Relaxed structures from a DFT study of the bcc W(001) / 8.3 O atoms per nm² / bcc W(001) junction

They can include metastable forms and reference structures, such as a clean host or a free molecule. Learned potentials proposed many of the starting structures, and made any amorphous part.

The stack (O5W81), relaxed in r2SCAN under constraints:
86
Lattice="7.0861 0 0 2.8344 8.5033 0 0 0 35" pbc="T T F"
W 4.96 0.709 6.5
W 0.709 2.126 6.5
W 3.543 3.543 6.5
W 6.377 4.96 6.5
W 2.126 6.377 6.5
W 4.96 7.795 6.5
W 0 0 8.084
W 2.834 1.417 8.084
W 5.669 2.834 8.084
W 1.417 4.252 8.084
W 4.252 5.669 8.084
W 7.086 7.086 8.084
W 4.96 0.709 9.669
W 0.709 2.126 9.669
W 3.543 3.543 9.669
W 6.377 4.96 9.669
W 2.126 6.377 9.669
W 4.96 7.795 9.669
W 7.083 0.006 11.243
W 4.255 5.665 11.242
W 2.839 1.422 11.253
W 5.669 2.835 11.25
W 8.499 4.249 11.253
W 7.086 7.087 11.254
W 4.979 0.693 12.841
W 0.716 2.121 12.82
W 3.536 3.552 12.82
W 6.359 4.98 12.841
W 9.211 6.388 12.794
W 4.962 7.788 12.794
W 2.826 1.351 14.416
W 5.669 2.837 14.381
W 8.512 4.324 14.416
W 4.199 5.739 14.443
W 7.086 7.089 14.433
W 2.888 8.437 14.445
W 7.798 2.18 15.918
W 3.54 3.496 15.918
O 8.049 5.744 15.907
O 6.123 8.435 15.907
W 5.109 0.735 15.992
W 6.229 4.941 15.991
O 3.542 7.089 15.966
W 2.815 1.389 17.449
W 1.437 4.288 17.45
W 0.2 0.04 17.467
W 5.669 2.839 17.537
W 4.051 5.639 17.465
O 5.915 6.444 17.553
O 8.257 7.736 17.553
W 4.966 0.669 19.039
W 6.371 5.009 19.039
W 9.124 6.418 19.041
W 5.047 7.763 19.041
W 0.727 2.137 19.056
W 3.524 3.541 19.055
W 0.015 0.006 20.625
W 2.845 1.409 20.628
W 5.668 2.839 20.642
W 8.491 4.269 20.629
W 4.236 5.672 20.624
W 7.085 7.09 20.696
W 4.962 0.723 22.214
W 0.71 2.13 22.207
W 3.539 3.548 22.207
W 6.374 4.955 22.214
W 2.131 6.381 22.205
W 4.953 7.801 22.205
W 7.085 0.004 23.79
W 2.833 1.422 23.79
W 5.667 2.839 23.79
W 8.502 4.256 23.79
W 4.25 5.673 23.79
W 7.085 7.091 23.79
W 4.959 0.713 25.374
W 7.793 2.13 25.374
W 3.542 3.547 25.374
W 6.376 4.965 25.374
W 9.21 6.382 25.374
W 4.959 7.799 25.374
W 7.085 0.004 26.959
W 2.833 1.422 26.959
W 5.667 2.839 26.959
W 8.502 4.256 26.959
W 4.25 5.673 26.959
W 7.085 7.091 26.959

The stack (O5W82), relaxed in r2SCAN under constraints:
87
Lattice="7.0861 0 0 2.8344 8.5033 0 0 0 35" pbc="T T F"
W 4.96 0.709 6.5
W 0.709 2.126 6.5
W 3.543 3.543 6.5
W 6.377 4.96 6.5
W 2.126 6.377 6.5
W 4.96 7.795 6.5
W 0 0 8.084
W 2.834 1.417 8.084
W 5.669 2.834 8.084
W 1.417 4.252 8.084
W 4.252 5.669 8.084
W 7.086 7.086 8.084
W 4.96 0.709 9.669
W 0.709 2.126 9.669
W 3.543 3.543 9.669
W 6.377 4.96 9.669
W 2.126 6.377 9.669
W 4.96 7.795 9.669
W 2.837 1.405 11.231
W 5.665 2.838 11.188
W 8.505 4.269 11.213
W 4.254 5.68 11.256
W 7.09 7.089 11.271
W 2.836 8.491 11.256
W 7.783 2.145 12.771
W 3.543 3.537 12.793
W 4.949 0.705 12.852
W 6.392 4.973 12.852
W 2.144 6.379 12.869
W 4.967 7.778 12.871
W 5.663 2.841 14.188
W 1.43 4.218 14.276
W 2.769 1.459 14.374
W 0.023 0.038 14.468
W 4.29 5.645 14.522
W 7.129 7.101 14.498
O 1.228 0.902 15.918
W 4.957 0.748 16.102
O 3.373 2.105 16.12
O 5.748 2.854 16.103
O 8.123 3.602 16.089
W 6.538 4.958 16.109
W 9.254 6.546 16.106
W 5.074 7.666 16.099
O 3.178 4.807 16.295
W 0.121 0.061 17.698
W 4.384 5.664 17.747
W 7.199 7.105 17.717
W 1.634 4.242 17.842
W 2.983 1.488 17.937
W 5.827 2.859 18.019
W 2.273 6.426 19.335
W 5.097 7.827 19.337
W 5.103 0.728 19.358
W 0.865 2.165 19.415
W 3.71 3.561 19.439
W 6.543 4.998 19.357
W 7.237 7.116 20.94
W 0.153 0.022 20.955
W 2.988 1.433 20.999
W 5.828 2.863 21.023
W 1.57 4.297 20.98
W 4.407 5.714 20.956
W 5.114 0.73 22.544
W 6.535 5.001 22.544
W 2.28 6.414 22.537
W 5.111 7.821 22.538
W 0.864 2.153 22.552
W 3.699 3.582 22.554
W 0.155 0.033 24.125
W 2.99 1.45 24.125
W 5.824 2.867 24.125
W 1.572 4.284 24.125
W 4.407 5.702 24.125
W 7.241 7.119 24.125
W 5.115 0.741 25.71
W 0.864 2.159 25.71
W 3.698 3.576 25.71
W 6.533 4.993 25.71
W 2.281 6.41 25.71
W 5.115 7.827 25.71
W 0.155 0.033 27.294
W 2.99 1.45 27.294
W 5.824 2.867 27.294
W 1.572 4.284 27.294
W 4.407 5.702 27.294
W 7.241 7.119 27.294

The stack (O5W82), relaxed in r2SCAN under constraints:
87
Lattice="7.0861 0 0 2.8344 8.5033 0 0 0 35" pbc="T T F"
W 4.96 0.709 6.5
W 0.709 2.126 6.5
W 3.543 3.543 6.5
W 6.377 4.96 6.5
W 2.126 6.377 6.5
W 4.96 7.795 6.5
W 0 0 8.084
W 2.834 1.417 8.084
W 5.669 2.834 8.084
W 1.417 4.252 8.084
W 4.252 5.669 8.084
W 7.086 7.086 8.084
W 4.96 0.709 9.669
W 0.709 2.126 9.669
W 3.543 3.543 9.669
W 6.377 4.96 9.669
W 2.126 6.377 9.669
W 4.96 7.795 9.669
W 2.844 1.404 11.236
W 5.667 2.834 11.196
W 8.502 4.268 11.195
W 4.249 5.683 11.254
W 7.08 7.09 11.271
W 2.837 8.501 11.256
W 7.787 2.14 12.786
W 3.544 3.529 12.792
W 6.362 4.959 12.847
W 4.951 0.699 12.871
W 9.216 6.397 12.859
W 4.957 7.807 12.873
W 5.735 2.779 14.223
W 1.443 4.301 14.191
W 2.775 1.461 14.392
W 4.23 5.661 14.495
W 7.08 7.09 14.51
W 2.844 8.502 14.515
O 1.238 0.942 15.993
W 4.935 0.663 16.136
O 3.459 2.13 16.136
O 6.124 2.68 16.125
O 8.477 4.212 16.132
O 4.493 4.51 16.129
W 6.458 4.904 16.131
W 9.162 6.408 16.128
W 5.032 7.673 16.132
W 4.253 5.65 17.778
W 7.095 7.086 17.76
W 2.863 8.497 17.755
W 2.874 1.484 17.918
W 5.797 2.776 18.037
W 1.469 4.299 18.071
W 4.989 0.702 19.392
W 6.397 4.966 19.42
W 2.165 6.411 19.393
W 4.992 7.816 19.382
W 0.749 2.132 19.467
W 3.584 3.538 19.476
W 0.044 0.002 21.009
W 2.885 1.41 21.039
W 4.287 5.689 21.008
W 7.118 7.096 20.992
W 5.71 2.837 21.067
W 1.454 4.269 21.07
W 4.998 0.706 22.593
W 0.751 2.124 22.604
W 3.586 3.553 22.608
W 6.415 4.974 22.598
W 2.165 6.391 22.59
W 4.997 7.796 22.591
W 0.04 0.007 24.179
W 2.874 1.424 24.179
W 5.709 2.841 24.179
W 1.457 4.258 24.179
W 4.291 5.676 24.179
W 7.126 7.093 24.179
W 5 0.715 25.764
W 0.748 2.132 25.764
W 3.583 3.55 25.764
W 6.417 4.967 25.764
W 2.166 6.384 25.764
W 5 7.801 25.764
W 0.04 0.007 27.348
W 2.874 1.424 27.348
W 5.709 2.841 27.348
W 1.457 4.258 27.348
W 4.291 5.676 27.348
W 7.126 7.093 27.348

The stack (O5W81), relaxed in r2SCAN under constraints:
86
Lattice="7.0861 0 0 2.8344 8.5033 0 0 0 35" pbc="T T F"
W 4.96 0.709 6.5
W 0.709 2.126 6.5
W 3.543 3.543 6.5
W 6.377 4.96 6.5
W 2.126 6.377 6.5
W 4.96 7.795 6.5
W 0 0 8.084
W 2.834 1.417 8.084
W 5.669 2.834 8.084
W 1.417 4.252 8.084
W 4.252 5.669 8.084
W 7.086 7.086 8.084
W 4.96 0.709 9.669
W 0.709 2.126 9.669
W 3.543 3.543 9.669
W 6.377 4.96 9.669
W 2.126 6.377 9.669
W 4.96 7.795 9.669
W 7.084 0.008 11.246
W 4.256 5.663 11.244
W 7.087 7.089 11.243
W 2.837 1.422 11.257
W 5.668 2.834 11.254
W 8.5 4.244 11.251
W 4.985 0.698 12.827
W 0.72 2.126 12.832
W 3.536 3.55 12.839
W 6.363 4.966 12.817
W 2.128 6.381 12.775
W 4.95 7.787 12.789
W 2.828 1.353 14.44
W 5.66 2.849 14.408
W 1.441 4.314 14.425
W 7.106 7.064 14.368
W 4.184 5.757 14.474
W 2.858 8.44 14.469
O 6.254 8.329 15.673
W 7.8 2.216 15.946
O 7.993 5.783 15.903
O 3.322 7.015 15.889
W 5.091 0.787 16.036
W 3.523 3.51 15.985
W 6.209 4.9 15.964
O 4.921 7.96 17.438
W 0.175 0.095 17.545
W 8.483 4.405 17.511
W 4.186 5.829 17.466
W 2.763 1.504 17.602
W 5.654 2.914 17.596
O 8.222 7.872 17.61
W 4.954 0.764 19.141
W 7.796 2.229 19.136
W 3.498 3.655 19.104
W 6.334 5.06 19.131
W 9.118 6.495 19.128
W 4.963 7.876 19.392
W 5.645 2.948 20.723
W 8.478 4.366 20.717
W 4.212 5.755 20.737
W 7.063 0.098 20.754
W 2.83 1.525 20.762
W 7.052 7.164 20.779
W 4.939 0.817 22.329
W 7.772 2.231 22.312
W 3.519 3.643 22.312
W 6.354 5.047 22.331
W 9.194 6.466 22.318
W 4.932 7.894 22.381
W 7.064 0.098 23.907
W 2.812 1.515 23.907
W 5.647 2.933 23.907
W 8.481 4.35 23.907
W 4.229 5.767 23.907
W 7.064 7.184 23.907
W 4.938 0.807 25.491
W 7.772 2.224 25.491
W 3.521 3.641 25.491
W 6.355 5.058 25.491
W 9.19 6.476 25.491
W 4.938 7.893 25.491
W 7.064 0.098 27.076
W 2.812 1.515 27.076
W 5.647 2.933 27.076
W 8.481 4.35 27.076
W 4.229 5.767 27.076
W 7.064 7.184 27.076

The stack (O5W82), relaxed in r2SCAN under constraints:
87
Lattice="7.0861 0 0 2.8344 8.5033 0 0 0 35" pbc="T T F"
W 4.96 0.709 6.5
W 0.709 2.126 6.5
W 3.543 3.543 6.5
W 6.377 4.96 6.5
W 2.126 6.377 6.5
W 4.96 7.795 6.5
W 0 0 8.084
W 2.834 1.417 8.084
W 5.669 2.834 8.084
W 1.417 4.252 8.084
W 4.252 5.669 8.084
W 7.086 7.086 8.084
W 4.96 0.709 9.669
W 0.709 2.126 9.669
W 3.543 3.543 9.669
W 6.377 4.96 9.669
W 2.126 6.377 9.669
W 4.96 7.795 9.669
W 2.839 1.408 11.242
W 5.676 2.837 11.199
W 8.499 4.257 11.257
W 4.255 5.679 11.261
W 7.086 7.077 11.258
W 2.836 8.497 11.252
W 4.948 0.7 12.812
W 7.793 2.135 12.82
W 3.546 3.555 12.788
W 2.12 6.356 12.845
W 4.966 7.794 12.845
W 6.38 4.966 12.851
W 5.655 2.806 14.192
W 2.851 1.457 14.418
W 2.847 8.484 14.407
W 1.479 4.262 14.497
W 4.228 5.646 14.503
W 7.071 7.075 14.45
W 4.982 0.651 15.989
W 7.664 2.011 15.975
O 2.43 2.861 15.967
W 9.176 6.462 16.032
W 4.947 7.845 16.037
O 5.754 2.459 16.107
W 6.467 5.02 16.078
O 4.553 4.5 16.174
W 2.672 1.508 17.626
W 4.187 5.791 17.643
W 7.059 0.016 17.695
W 1.549 4.473 17.728
W 7.04 7.187 17.656
O 6.763 3.666 17.86
O 4.399 2.429 17.981
W 4.93 0.892 19.218
W 7.695 2.26 19.192
W 3.543 3.664 19.303
W 6.313 5.066 19.269
W 9.158 6.495 19.268
W 4.923 7.923 19.25
W 7.036 0.153 20.844
W 2.77 1.548 20.837
W 7.035 7.232 20.84
W 5.63 2.973 20.919
W 8.454 4.388 20.856
W 4.207 5.814 20.853
W 4.908 0.84 22.421
W 7.75 2.262 22.418
W 3.487 3.685 22.43
W 6.328 5.112 22.433
W 9.161 6.523 22.422
W 4.909 7.938 22.421
W 7.037 0.141 24.005
W 2.786 1.558 24.005
W 5.62 2.975 24.005
W 8.455 4.393 24.005
W 4.203 5.81 24.005
W 7.037 7.227 24.005
W 4.912 0.85 25.59
W 7.746 2.267 25.59
W 3.494 3.684 25.59
W 6.329 5.101 25.59
W 9.163 6.518 25.59
W 4.912 7.936 25.59
W 7.037 0.141 27.174
W 2.786 1.558 27.174
W 5.62 2.975 27.174
W 8.455 4.393 27.174
W 4.203 5.81 27.174
W 7.037 7.227 27.174

The stack (O5W82), relaxed in r2SCAN under constraints:
87
Lattice="7.0861 0 0 2.8344 8.5033 0 0 0 35" pbc="T T F"
W 4.96 0.709 6.5
W 0.709 2.126 6.5
W 3.543 3.543 6.5
W 6.377 4.96 6.5
W 2.126 6.377 6.5
W 4.96 7.795 6.5
W 0 0 8.084
W 2.834 1.417 8.084
W 5.669 2.834 8.084
W 1.417 4.252 8.084
W 4.252 5.669 8.084
W 7.086 7.086 8.084
W 4.96 0.709 9.669
W 0.709 2.126 9.669
W 3.543 3.543 9.669
W 6.377 4.96 9.669
W 2.126 6.377 9.669
W 4.96 7.795 9.669
W 2.822 1.425 11.225
W 2.842 8.495 11.215
W 5.672 2.849 11.257
W 1.417 4.253 11.272
W 4.254 5.667 11.275
W 7.08 7.074 11.257
W 4.958 0.711 12.702
W 2.123 6.371 12.837
W 0.711 2.133 12.861
W 3.551 3.546 12.859
W 6.373 4.963 12.903
W 4.969 7.791 12.86
W 2.872 1.424 14.329
W 9.863 8.5 14.252
W 8.498 4.288 14.477
W 4.252 5.666 14.507
W 5.651 2.825 14.552
W 7.1 7.116 14.558
O 5.004 0.714 14.784
O 0.346 0.341 16.134
W 7.86 2.332 16.115
W 6.332 4.974 16.097
W 2.123 6.271 16.089
W 3.505 3.516 16.151
W 4.976 7.745 16.162
O 2.662 1.41 16.316
O 5.051 0.719 17.467
W 5.672 2.8 17.675
W 8.447 4.32 17.742
W 4.228 5.658 17.739
W 7.107 7.111 17.665
W 9.771 8.438 17.966
O 2.823 1.404 19.025
W 7.769 2.128 19.33
W 3.49 3.493 19.273
W 6.326 4.962 19.31
W 4.951 7.814 19.297
W 9.175 6.346 19.39
W 4.88 0.719 19.482
W 5.633 2.831 20.941
W 8.463 4.234 20.942
W 4.214 5.652 20.924
W 7.034 7.073 20.961
W 9.89 8.493 20.993
W 2.78 1.417 21.091
W 3.505 3.544 22.548
W 6.338 4.948 22.534
W 9.17 6.358 22.542
W 4.926 0.696 22.572
W 7.747 2.126 22.553
W 4.916 7.773 22.554
W 2.792 1.406 24.136
W 5.626 2.824 24.136
W 8.461 4.241 24.136
W 4.209 5.658 24.136
W 7.043 7.075 24.136
W 9.878 8.492 24.136
W 4.917 0.698 25.72
W 7.752 2.115 25.72
W 3.5 3.532 25.72
W 6.335 4.949 25.72
W 9.169 6.367 25.72
W 4.917 7.784 25.72
W 2.792 1.406 27.305
W 5.626 2.824 27.305
W 8.461 4.241 27.305
W 4.209 5.658 27.305
W 7.043 7.075 27.305
W 9.878 8.492 27.305

The stack (O5W83), relaxed in r2SCAN under constraints:
88
Lattice="7.0861 0 0 2.8344 8.5033 0 0 0 35" pbc="T T F"
W 4.96 0.709 6.5
W 0.709 2.126 6.5
W 3.543 3.543 6.5
W 6.377 4.96 6.5
W 2.126 6.377 6.5
W 4.96 7.795 6.5
W 0 0 8.084
W 2.834 1.417 8.084
W 5.669 2.834 8.084
W 1.417 4.252 8.084
W 4.252 5.669 8.084
W 7.086 7.086 8.084
W 4.96 0.709 9.669
W 0.709 2.126 9.669
W 3.543 3.543 9.669
W 6.377 4.96 9.669
W 2.126 6.377 9.669
W 4.96 7.795 9.669
W 5.683 2.821 11.227
W 8.492 4.253 11.221
W 4.255 5.679 11.214
W 0.003 0.007 11.279
W 2.832 1.405 11.259
W 7.077 7.09 11.266
W 3.54 3.527 12.695
W 9.209 6.386 12.822
W 4.96 0.699 12.858
W 0.713 2.124 12.896
W 6.381 4.961 12.858
W 4.96 7.804 12.908
W 5.589 2.78 14.305
W 1.491 4.274 14.293
W 4.215 5.651 14.286
W 7.112 7.114 14.5
W 2.837 8.479 14.539
W 2.85 1.411 14.622
O 3.534 3.508 14.792
W 4.932 0.601 16.205
W 7.714 1.941 16.215
O 5.941 3.201 16.212
O 8.293 3.926 16.212
W 6.585 5.151 16.207
O 4.613 5.585 16.215
W 9.186 6.527 16.199
W 4.992 7.755 16.209
O 3.538 3.501 17.641
W 2.851 1.408 17.807
W 7.109 7.109 17.926
W 2.832 8.473 17.886
W 5.595 2.773 18.116
W 1.487 4.267 18.132
W 4.203 5.645 18.14
W 0.711 2.119 19.523
W 4.957 7.801 19.506
W 4.957 0.696 19.558
W 6.38 4.958 19.557
W 9.206 6.383 19.595
W 3.539 3.523 19.733
W 0 0.001 21.147
W 2.828 1.4 21.168
W 5.681 2.818 21.201
W 8.488 4.249 21.207
W 4.252 5.676 21.212
W 7.073 7.086 21.158
W 4.955 0.7 22.749
W 4.959 7.795 22.748
W 0.705 2.111 22.752
W 3.539 3.536 22.778
W 6.375 4.961 22.757
W 9.208 6.383 22.753
W 2.831 1.413 24.339
W 5.665 2.83 24.339
W 8.5 4.247 24.339
W 4.248 5.665 24.339
W 7.082 7.082 24.339
W 9.917 8.499 24.339
W 4.957 0.704 25.923
W 7.791 2.122 25.923
W 3.539 3.539 25.923
W 6.374 4.956 25.923
W 9.208 6.373 25.923
W 4.957 7.79 25.923
W 2.831 1.413 27.508
W 5.665 2.83 27.508
W 8.5 4.247 27.508
W 4.248 5.665 27.508
W 7.082 7.082 27.508
W 9.917 8.499 27.508

The stack (O5W83), relaxed in r2SCAN under constraints:
88
Lattice="7.0861 0 0 2.8344 8.5033 0 0 0 35" pbc="T T F"
W 4.96 0.709 6.5
W 0.709 2.126 6.5
W 3.543 3.543 6.5
W 6.377 4.96 6.5
W 2.126 6.377 6.5
W 4.96 7.795 6.5
W 0 0 8.084
W 2.834 1.417 8.084
W 5.669 2.834 8.084
W 1.417 4.252 8.084
W 4.252 5.669 8.084
W 7.086 7.086 8.084
W 4.96 0.709 9.669
W 0.709 2.126 9.669
W 3.543 3.543 9.669
W 6.377 4.96 9.669
W 2.126 6.377 9.669
W 4.96 7.795 9.669
W 5.684 2.829 11.213
W 8.491 4.263 11.212
W 0.007 0.001 11.274
W 2.83 1.403 11.253
W 4.249 5.685 11.256
W 7.086 7.089 11.277
W 3.534 3.554 12.657
W 4.964 0.702 12.862
W 0.725 2.122 12.868
W 6.384 4.965 12.866
W 2.127 6.38 12.859
W 4.97 7.777 12.907
W 5.599 2.819 14.25
W 8.504 4.296 14.284
W 2.859 1.409 14.495
W 4.283 5.665 14.53
W 7.09 7.106 14.545
W 2.846 8.477 14.494
O 3.687 3.627 14.676
W 4.983 0.623 16.237
W 0.634 1.89 16.203
O 5.742 2.686 16.214
O 7.923 3.877 16.193
W 6.366 5.119 16.219
W 9.193 6.51 16.172
W 4.965 7.74 16.16
O 2.576 2.266 16.288
O 2.946 4.772 16.726
W 4.289 5.626 17.898
W 7.103 7.063 17.851
W 2.873 8.426 17.882
W 2.879 1.345 17.997
W 1.517 4.278 18.073
W 5.658 2.803 18.178
W 5 0.659 19.53
W 0.74 2.099 19.51
W 6.407 4.947 19.527
W 2.146 6.36 19.549
W 4.989 7.754 19.499
W 3.587 3.49 19.604
W 2.866 1.368 21.134
W 1.443 4.222 21.147
W 4.287 5.643 21.124
W 7.118 7.05 21.113
W 2.873 8.473 21.116
W 5.713 2.795 21.178
W 4.991 0.668 22.704
W 0.743 2.086 22.702
W 3.575 3.512 22.712
W 6.414 4.932 22.708
W 2.16 6.349 22.704
W 4.993 7.758 22.7
W 2.868 1.385 24.287
W 5.702 2.802 24.287
W 1.45 4.22 24.287
W 4.285 5.637 24.287
W 7.119 7.054 24.287
W 2.868 8.471 24.287
W 4.993 0.677 25.872
W 0.742 2.094 25.872
W 3.576 3.511 25.872
W 6.411 4.928 25.872
W 2.159 6.346 25.872
W 4.993 7.763 25.872
W 2.868 1.385 27.456
W 5.702 2.802 27.456
W 1.45 4.22 27.456
W 4.285 5.637 27.456
W 7.119 7.054 27.456
W 2.868 8.471 27.456

The stack (O5W81), relaxed in r2SCAN under constraints:
86
Lattice="7.0861 0 0 2.8344 8.5033 0 0 0 35" pbc="T T F"
W 4.96 0.709 6.5
W 0.709 2.126 6.5
W 3.543 3.543 6.5
W 6.377 4.96 6.5
W 2.126 6.377 6.5
W 4.96 7.795 6.5
W 0 0 8.084
W 2.834 1.417 8.084
W 5.669 2.834 8.084
W 1.417 4.252 8.084
W 4.252 5.669 8.084
W 7.086 7.086 8.084
W 4.96 0.709 9.669
W 0.709 2.126 9.669
W 3.543 3.543 9.669
W 6.377 4.96 9.669
W 2.126 6.377 9.669
W 4.96 7.795 9.669
W 2.836 1.416 11.245
W 4.255 5.665 11.248
W 7.081 0.004 11.252
W 5.668 2.83 11.254
W 1.417 4.244 11.252
W 7.084 7.086 11.251
W 4.964 0.676 12.829
W 0.712 2.12 12.818
W 3.539 3.542 12.826
W 6.368 4.97 12.821
W 2.131 6.383 12.784
W 4.953 7.82 12.812
W 2.838 1.397 14.409
W 5.655 2.787 14.383
W 1.452 4.312 14.41
W 4.193 5.742 14.445
W 7.089 7.089 14.44
W 2.844 8.425 14.476
O 5.623 6.57 15.777
W 0.718 2.149 15.913
W 6.313 4.74 15.94
O 8.074 5.717 15.917
W 4.933 0.717 16.008
W 3.555 3.525 15.963
O 3.235 7.043 15.956
O 5.008 8.123 17.356
W 0.182 0.053 17.471
W 8.497 4.357 17.509
W 4.171 5.751 17.456
W 2.78 1.51 17.568
W 5.663 2.84 17.579
O 8.21 7.833 17.565
W 4.953 0.71 19.107
W 7.794 2.198 19.132
W 3.519 3.636 19.099
W 6.344 5.014 19.115
W 9.135 6.455 19.092
W 4.97 7.848 19.306
W 7.07 0.054 20.709
W 2.833 1.482 20.723
W 5.653 2.9 20.699
W 8.486 4.324 20.694
W 4.22 5.718 20.706
W 7.05 7.122 20.739
W 4.941 0.774 22.294
W 7.778 2.185 22.285
W 3.524 3.605 22.283
W 6.36 5.007 22.298
W 9.196 6.431 22.282
W 4.937 7.85 22.333
W 7.067 0.055 23.872
W 2.815 1.472 23.872
W 5.65 2.89 23.872
W 8.484 4.307 23.872
W 4.232 5.724 23.872
W 7.067 7.141 23.872
W 4.941 0.764 25.456
W 7.775 2.181 25.456
W 3.524 3.598 25.456
W 6.358 5.015 25.456
W 9.193 6.433 25.456
W 4.941 7.85 25.456
W 7.067 0.055 27.041
W 2.815 1.472 27.041
W 5.65 2.89 27.041
W 8.484 4.307 27.041
W 4.232 5.724 27.041
W 7.067 7.141 27.041

The stack (O5W81), relaxed in r2SCAN under constraints:
86
Lattice="7.0861 0 0 2.8344 8.5033 0 0 0 35" pbc="T T F"
W 4.96 0.709 6.5
W 0.709 2.126 6.5
W 3.543 3.543 6.5
W 6.377 4.96 6.5
W 2.126 6.377 6.5
W 4.96 7.795 6.5
W 0 0 8.084
W 2.834 1.417 8.084
W 5.669 2.834 8.084
W 1.417 4.252 8.084
W 4.252 5.669 8.084
W 7.086 7.086 8.084
W 4.96 0.709 9.669
W 0.709 2.126 9.669
W 3.543 3.543 9.669
W 6.377 4.96 9.669
W 2.126 6.377 9.669
W 4.96 7.795 9.669
W 5.672 2.84 11.243
W 8.502 4.251 11.243
W 7.083 7.08 11.244
W 2.841 8.501 11.243
W 2.83 1.421 11.25
W 4.25 5.667 11.253
W 4.966 0.711 12.768
W 0.72 2.121 12.834
W 3.562 3.524 12.83
W 6.372 4.959 12.825
W 9.207 6.39 12.824
W 4.948 7.8 12.828
W 7.014 0.004 14.415
W 2.899 1.382 14.419
W 5.655 2.812 14.432
W 1.429 4.24 14.358
W 4.247 5.649 14.416
W 7.103 7.133 14.409
O 3.796 0.106 15.863
O 6.163 1.329 15.927
W 4.769 7.772 15.942
W 3.481 3.556 16.039
W 6.409 4.959 15.955
W 2.099 6.261 15.992
W 0.905 2.26 16.056
W 6.974 7.345 17.449
W 5.787 2.902 17.498
O 1.955 3.057 17.531
W 4.272 5.675 17.544
W 9.823 8.498 17.508
O 4.036 2.008 17.615
O 7.876 5.533 17.551
W 7.8 2.164 19.042
W 3.435 3.52 19.001
W 9.152 6.352 19.048
W 4.845 0.771 19.079
W 6.389 4.954 19.061
W 4.889 7.833 19.07
W 7.025 0.016 20.638
W 5.633 2.868 20.64
W 4.205 5.683 20.628
W 7.039 7.112 20.645
W 2.762 1.418 20.689
W 8.47 4.261 20.692
W 4.916 0.723 22.22
W 7.74 2.137 22.23
W 3.506 3.563 22.224
W 6.325 4.98 22.223
W 9.166 6.4 22.22
W 4.91 7.803 22.231
W 7.037 0.014 23.803
W 2.785 1.431 23.803
W 5.619 2.849 23.803
W 8.454 4.266 23.803
W 4.202 5.683 23.803
W 7.037 7.1 23.803
W 4.911 0.723 25.388
W 7.745 2.14 25.388
W 3.494 3.557 25.388
W 6.328 4.974 25.388
W 9.162 6.392 25.388
W 4.911 7.809 25.388
W 7.037 0.014 26.972
W 2.785 1.431 26.972
W 5.619 2.849 26.972
W 8.454 4.266 26.972
W 4.202 5.683 26.972
W 7.037 7.1 26.972

The stack (O5W82), relaxed in r2SCAN under constraints:
87
Lattice="7.0861 0 0 2.8344 8.5033 0 0 0 35" pbc="T T F"
W 4.96 0.709 6.5
W 0.709 2.126 6.5
W 3.543 3.543 6.5
W 6.377 4.96 6.5
W 2.126 6.377 6.5
W 4.96 7.795 6.5
W 0 0 8.084
W 2.834 1.417 8.084
W 5.669 2.834 8.084
W 1.417 4.252 8.084
W 4.252 5.669 8.084
W 7.086 7.086 8.084
W 4.96 0.709 9.669
W 0.709 2.126 9.669
W 3.543 3.543 9.669
W 6.377 4.96 9.669
W 2.126 6.377 9.669
W 4.96 7.795 9.669
W 5.669 2.834 11.181
W 2.844 1.402 11.257
W 8.493 4.266 11.257
W 4.246 5.675 11.266
W 7.086 7.086 11.275
W 2.84 8.496 11.266
W 4.972 0.691 12.843
W 0.719 2.137 12.765
W 3.531 3.532 12.765
W 6.365 4.977 12.843
W 9.207 6.383 12.899
W 4.965 7.788 12.899
W 5.667 2.835 14.158
W 0.055 0.038 14.529
W 2.886 1.341 14.525
W 8.451 4.327 14.525
W 4.197 5.632 14.528
W 7.086 7.086 14.491
O 1.025 2.127 14.818
O 3.224 3.536 14.818
W 4.976 0.712 16.096
O 5.668 2.832 16.095
W 6.362 4.957 16.095
W 9.188 6.45 16.097
W 4.984 7.72 16.097
O 1.015 2.137 17.392
O 3.235 3.528 17.392
W 0.057 0.036 17.676
W 2.884 1.343 17.68
W 8.453 4.325 17.68
W 4.195 5.631 17.676
W 7.086 7.085 17.706
W 5.67 2.835 18.032
W 4.973 0.69 19.346
W 6.365 4.978 19.346
W 9.209 6.382 19.29
W 4.963 7.789 19.291
W 0.721 2.137 19.444
W 3.531 3.531 19.443
W 2.845 1.402 20.947
W 8.493 4.266 20.947
W 4.249 5.675 20.938
W 7.086 7.085 20.925
W 2.837 8.495 20.938
W 5.669 2.834 21.021
W 4.959 0.699 22.532
W 0.715 2.119 22.547
W 3.537 3.548 22.546
W 6.379 4.969 22.532
W 9.212 6.381 22.524
W 4.96 7.79 22.524
W 2.834 1.416 24.115
W 5.669 2.834 24.115
W 1.417 4.251 24.115
W 4.252 5.668 24.115
W 7.086 7.085 24.115
W 2.834 8.502 24.115
W 4.96 0.708 25.699
W 0.709 2.125 25.699
W 3.543 3.542 25.699
W 6.377 4.959 25.699
W 2.126 6.377 25.699
W 4.96 7.794 25.699
W 2.834 1.416 27.284
W 5.669 2.834 27.284
W 1.417 4.251 27.284
W 4.252 5.668 27.284
W 7.086 7.085 27.284
W 2.834 8.502 27.284
